Relaxed point defects in Ba5Te2Bi2 (Cmcm)

Each is one defect in a periodic cell, named by the atoms that it adds and removes. Nearby atoms may have rearranged, and its site needn't be the most stable one. Unless it was free, the lattice is the bulk crystal's, which may come from another functional.

One Te vacancy (Ba40Bi16Te15, net moment 0.7 μB), relaxed in r2SCAN+rVV10:
71
Lattice="0 -10.0964 8.4671 0 -10.0964 -8.4671 17.9052 -20.1928 0" pbc="T T T"
Bi 14.389 -28.273 -6.461
Ba 2.283 -11.386 -6.525
Ba 6.692 -16.411 -6.353
Bi 12.557 -23.181 -6.267
Ba 8.953 -22.671 -6.324
Te 8.953 -19.209 -6.343
Te 0 -10.113 -4.402
Ba 14.902 -25.241 -4.234
Ba 5.829 -20.161 -4.214
Ba 12.076 -20.161 -4.214
Ba 3.138 -15.145 -4.234
Te 8.953 -15.145 -4.234
Ba 15.665 -29.044 -2.2
Bi 12.557 -27.301 -2.2
Ba 0 -12.634 -2.172
Ba 2.24 -8.852 -2.2
Bi 14.329 -32.33 -2.123
Ba 6.648 -23.978 -2.14
Ba 11.257 -23.978 -2.14
Te 8.953 -21.171 -2.12
Ba 8.953 -17.691 -2.109
Bi 5.371 -17.178 -2.11
Bi 12.534 -17.178 -2.11
Ba 6.692 -13.878 -2.114
Bi 3.576 -12.137 -2.123
Te 0 -5.994 -2.106
Bi 14.389 -22.209 -2.006
Te 0 -16.14 -2.018
Ba 2.283 -18.903 -1.942
Ba 0 -2.517 -1.877
Ba 14.792 -35.253 0.009
Ba 12.091 -30.289 0
Ba 14.792 -25.325 -0.009
Te 8.953 -25.243 -0.031
Ba 5.92 -20.193 0
Ba 11.985 -20.193 0
Ba 3.113 -15.06 0.009
Te 8.953 -15.143 0.031
Te 0 -10.096 0
Ba 5.815 -10.096 0
Ba 3.113 -5.132 -0.009
Ba 15.622 -21.482 1.942
Ba 0 -17.676 1.877
Bi 3.516 -18.177 2.006
Te 0 -4.053 2.018
Bi 14.329 -28.249 2.123
Ba 11.213 -26.508 2.114
Bi 5.371 -23.207 2.11
Bi 12.534 -23.207 2.11
Ba 8.953 -22.694 2.109
Te 8.953 -19.214 2.12
Ba 6.648 -16.408 2.14
Ba 11.257 -16.408 2.14
Te 0 -14.199 2.106
Bi 3.576 -8.056 2.123
Ba 15.665 -31.534 2.2
Bi 5.348 -13.084 2.2
Ba 2.24 -11.341 2.2
Ba 0 -7.559 2.172
Ba 14.768 -25.241 4.234
Ba 5.829 -20.225 4.214
Ba 12.076 -20.225 4.214
Ba 3.003 -15.145 4.234
Te 8.953 -15.145 4.234
Te 0 -10.08 4.402
Te 8.953 -21.176 6.343
Ba 8.953 -17.714 6.324
Bi 5.348 -17.205 6.267
Ba 11.213 -23.974 6.353
Ba 15.622 -28.999 6.525
Bi 3.516 -12.112 6.461
